Relaxed structures: Fm-3m PrH2(110) on Pnnm CaBr2(110)

6 cells of PrH2(110) on 3 of CaBr2(110), with [1-1-1] along [1-10]; the film is strained by −0.6% and −4.2% in the plane and +1.4% along its normal. The learned potential PET-MAD placed the film on the substrate, for up to three pairs of terminations. DFT then relaxed up to 6 Å on each side of the interface, with the rest of the substrate held and the rest of the film rigid, and the same atoms of each slab alone.

The interface (48 Br, 24 Ca, 72 H and 36 Pr atoms), relaxed in r2SCAN+rVV10:
180
Lattice="0 9.5426 0 -12.9992 0 0 0 0 44.8" pbc="T T F"
Br -8.667 9.337 7.147
Br -4.334 9.337 7.147
Br -0.001 9.337 7.147
Br -10.832 5.943 8.378
Br -6.499 5.943 8.378
Br -2.166 5.943 8.378
Ca -10.834 8.947 8.889
Ca -6.501 8.947 8.889
Ca -2.168 8.947 8.889
Ca -12.998 4.182 9.119
Ca -8.665 4.182 9.119
Ca -4.332 4.182 9.119
Br -10.829 2.339 9.443
Br -6.496 2.339 9.443
Br -2.163 2.339 9.443
Br -8.667 8.627 10.88
Br -4.334 8.627 10.88
Br -0.001 8.627 10.88
Br -8.667 4.705 11.876
Br -4.333 4.705 11.876
Br 0 4.705 11.876
Br -10.833 1.468 13.493
Br -6.5 1.468 13.493
Br -2.167 1.468 13.493
Ca -10.833 4.346 13.737
Ca -6.5 4.346 13.737
Ca -2.167 4.346 13.737
Ca -8.666 9.117 13.737
Ca -4.333 9.117 13.737
Ca 0 9.117 13.737
Br -10.833 7.224 13.982
Br -6.5 7.224 13.982
Br -2.167 7.224 13.982
Br -8.666 4.186 15.64
Br -4.333 4.186 15.64
Br 0 4.186 15.64
Br -8.666 9.49 16.602
Br -4.333 9.49 16.602
Br 0 9.49 16.602
Br -10.833 6.452 18.26
Br -6.5 6.452 18.26
Br -2.167 6.452 18.26
Ca -8.666 4.559 18.504
Ca -4.333 4.559 18.504
Ca 0 4.559 18.504
Ca -10.833 9.33 18.504
Ca -6.5 9.33 18.504
Ca -2.167 9.33 18.504
Br -10.833 2.665 18.748
Br -6.5 2.665 18.748
Br -2.167 2.665 18.748
Br -0.003 9.116 20.431
Br -8.656 9.082 20.464
Br -4.346 9.088 20.45
Br -8.655 5.126 21.321
Br -4.358 5.119 21.325
Br -0.012 5.165 21.276
Br -2.185 1.873 22.838
Br -10.789 1.753 22.974
Br -6.556 1.781 23.002
Ca -10.903 4.647 23.119
Ca -6.517 4.712 23.215
Ca -2.104 4.807 23.184
Ca -4.302 0.001 23.312
Ca -0.044 0.006 23.366
Ca -8.702 9.39 23.392
Br -10.908 7.555 23.888
Br -2.204 7.652 23.886
Br -6.436 7.684 24.148
Br -4.274 4.245 24.893
Br -8.772 4.418 24.944
Br -12.976 4.35 25.043
H -8.739 0.228 27.372
H -2.224 0.245 27.433
H -6.514 1.693 27.404
Pr -2.17 2.588 27.446
H -6.61 6.515 27.442
H -10.878 8.069 27.424
H -4.385 8.067 27.371
H -0.016 1.72 27.47
Pr -8.684 2.588 27.522
H -10.872 3.38 27.458
H -2.221 4.943 27.473
Pr -10.9 5.722 27.456
H -0.075 6.594 27.47
Pr -6.581 8.862 27.476
Pr -0.051 8.924 27.529
Pr -4.413 5.705 27.599
H -4.32 3.409 27.659
H -8.803 4.864 27.74
H -5.55 0.169 29.326
H -3.244 1.77 29.311
H -1.167 3.371 29.331
H -11.927 4.947 29.327
H -9.858 6.546 29.331
Pr -3.328 8.948 29.344
H -12.009 0.202 29.373
H -9.758 1.751 29.357
Pr -5.465 2.539 29.4
Pr -11.96 2.566 29.385
H -7.662 3.349 29.396
H -5.45 4.918 29.435
Pr -7.646 5.745 29.438
Pr -1.138 5.76 29.397
H -3.335 6.572 29.4
H -7.61 8.124 29.353
H -1.139 8.139 29.368
Pr -9.817 8.911 29.353
H -8.775 0.18 31.383
H -2.281 0.186 31.375
H -6.528 1.751 31.413
H -0.014 1.766 31.391
Pr -8.734 2.558 31.4
Pr -2.223 2.564 31.366
H -10.934 3.382 31.397
H -4.431 3.373 31.399
H -8.699 4.932 31.416
H -2.179 4.94 31.394
Pr -10.899 5.759 31.373
Pr -4.385 5.754 31.405
H -6.586 6.562 31.43
H -0.104 6.561 31.402
H -10.844 8.133 31.383
H -4.342 8.134 31.389
Pr -6.557 8.922 31.374
Pr -0.061 8.931 31.379
Pr -11.976 2.567 33.346
Pr -5.476 2.567 33.346
Pr -7.642 5.748 33.346
Pr -1.143 5.748 33.346
Pr -9.809 8.929 33.346
Pr -3.309 8.929 33.346
H -12.042 0.177 33.361
H -5.542 0.177 33.361
H -9.747 1.78 33.364
H -3.247 1.78 33.364
H -7.709 3.358 33.361
H -1.209 3.358 33.361
H -11.913 4.961 33.364
H -5.414 4.961 33.364
H -9.875 6.539 33.361
H -3.376 6.539 33.361
H -7.58 8.141 33.364
H -1.081 8.141 33.364
H -8.783 0.187 35.395
H -2.283 0.187 35.395
H -6.505 1.774 35.397
H -0.006 1.774 35.397
Pr -8.726 2.569 35.418
Pr -2.226 2.569 35.418
H -10.949 3.368 35.395
H -4.449 3.368 35.395
H -8.672 4.955 35.397
H -2.172 4.955 35.397
Pr -10.893 5.75 35.418
Pr -4.393 5.75 35.418
H -6.616 6.549 35.395
H -0.116 6.549 35.395
H -10.838 8.136 35.397
H -4.339 8.136 35.397
Pr -6.559 8.93 35.418
Pr -0.06 8.93 35.418
Pr -11.971 2.567 37.257
Pr -5.471 2.567 37.257
Pr -7.638 5.748 37.257
Pr -1.138 5.748 37.257
Pr -9.805 8.929 37.257
Pr -3.305 8.929 37.257
H -11.994 0.22 37.509
H -5.495 0.22 37.509
H -9.789 1.727 37.492
H -3.289 1.727 37.492
H -7.661 3.401 37.509
H -1.162 3.401 37.509
H -11.956 4.908 37.492
H -5.456 4.908 37.492
H -9.828 6.582 37.509
H -3.328 6.582 37.509
H -7.622 8.089 37.492
H -1.123 8.089 37.492

The strained slab of Fm-3m PrH2(110) alone (72 H and 36 Pr atoms), relaxed in r2SCAN+rVV10:
108
Lattice="0 9.5426 0 -12.9992 0 0 0 0 24" pbc="T T F"
H -8.743 0.234 7.016
H -2.244 0.234 7.016
H -6.55 1.737 7.017
H -0.051 1.736 7.018
H -10.91 3.414 7.016
H -4.41 3.415 7.017
H -8.717 4.917 7.017
H -2.218 4.918 7.017
H -6.577 6.596 7.016
H -0.077 6.595 7.016
H -10.884 8.098 7.018
H -4.384 8.098 7.017
Pr -8.73 2.576 7.234
Pr -2.23 2.576 7.234
Pr -10.897 5.756 7.234
Pr -4.397 5.757 7.234
Pr -6.564 8.938 7.234
Pr -0.064 8.937 7.234
H -12.009 0.206 9.037
H -5.51 0.206 9.037
H -9.784 1.765 9.037
H -3.284 1.765 9.037
Pr -11.98 2.576 9.014
Pr -5.48 2.576 9.014
H -7.676 3.387 9.037
H -1.177 3.387 9.038
H -11.951 4.946 9.037
H -5.451 4.946 9.037
Pr -7.647 5.757 9.014
Pr -1.147 5.757 9.014
H -9.843 6.568 9.037
H -3.343 6.568 9.037
H -7.617 8.127 9.037
H -1.118 8.127 9.037
Pr -9.813 8.937 9.014
Pr -3.314 8.938 9.014
H -8.782 0.194 11.045
H -2.282 0.194 11.045
H -6.512 1.776 11.045
H -0.012 1.776 11.045
Pr -8.73 2.575 11.043
Pr -2.23 2.575 11.043
H -10.948 3.375 11.045
H -4.448 3.375 11.045
H -8.678 4.957 11.045
H -2.179 4.957 11.045
Pr -10.896 5.756 11.043
Pr -4.397 5.756 11.043
H -6.615 6.556 11.045
H -0.115 6.556 11.045
H -10.845 8.138 11.045
H -4.345 8.138 11.045
Pr -6.564 8.937 11.043
Pr -0.064 8.937 11.043
H -12.045 0.184 13.026
H -5.546 0.184 13.026
H -9.75 1.787 13.029
H -3.25 1.787 13.029
Pr -11.979 2.575 13.011
Pr -5.479 2.575 13.011
H -7.712 3.365 13.026
H -1.212 3.365 13.026
H -11.917 4.968 13.029
H -5.417 4.968 13.029
Pr -7.646 5.755 13.011
Pr -1.146 5.755 13.011
H -9.879 6.546 13.026
H -3.379 6.546 13.026
H -7.583 8.149 13.029
H -1.084 8.149 13.029
Pr -9.812 8.936 13.011
Pr -3.313 8.936 13.011
H -8.786 0.194 15.06
H -2.286 0.194 15.06
H -6.509 1.781 15.062
H -0.009 1.781 15.062
Pr -8.729 2.576 15.083
Pr -2.23 2.576 15.083
H -10.952 3.375 15.06
H -4.453 3.375 15.06
H -8.675 4.962 15.062
H -2.176 4.962 15.062
Pr -10.896 5.757 15.083
Pr -4.396 5.757 15.083
H -6.619 6.556 15.06
H -0.12 6.556 15.06
H -10.842 8.143 15.062
H -4.342 8.143 15.062
Pr -6.563 8.938 15.083
Pr -0.063 8.938 15.083
Pr -11.974 2.575 16.922
Pr -5.475 2.575 16.922
Pr -7.641 5.755 16.922
Pr -1.142 5.755 16.922
Pr -9.808 8.936 16.922
Pr -3.308 8.936 16.922
H -11.998 0.227 17.174
H -5.498 0.227 17.174
H -9.792 1.734 17.157
H -3.293 1.734 17.157
H -7.665 3.408 17.174
H -1.165 3.408 17.174
H -11.959 4.915 17.157
H -5.459 4.915 17.157
H -9.831 6.589 17.174
H -3.332 6.589 17.174
H -7.626 8.096 17.157
H -1.126 8.096 17.157
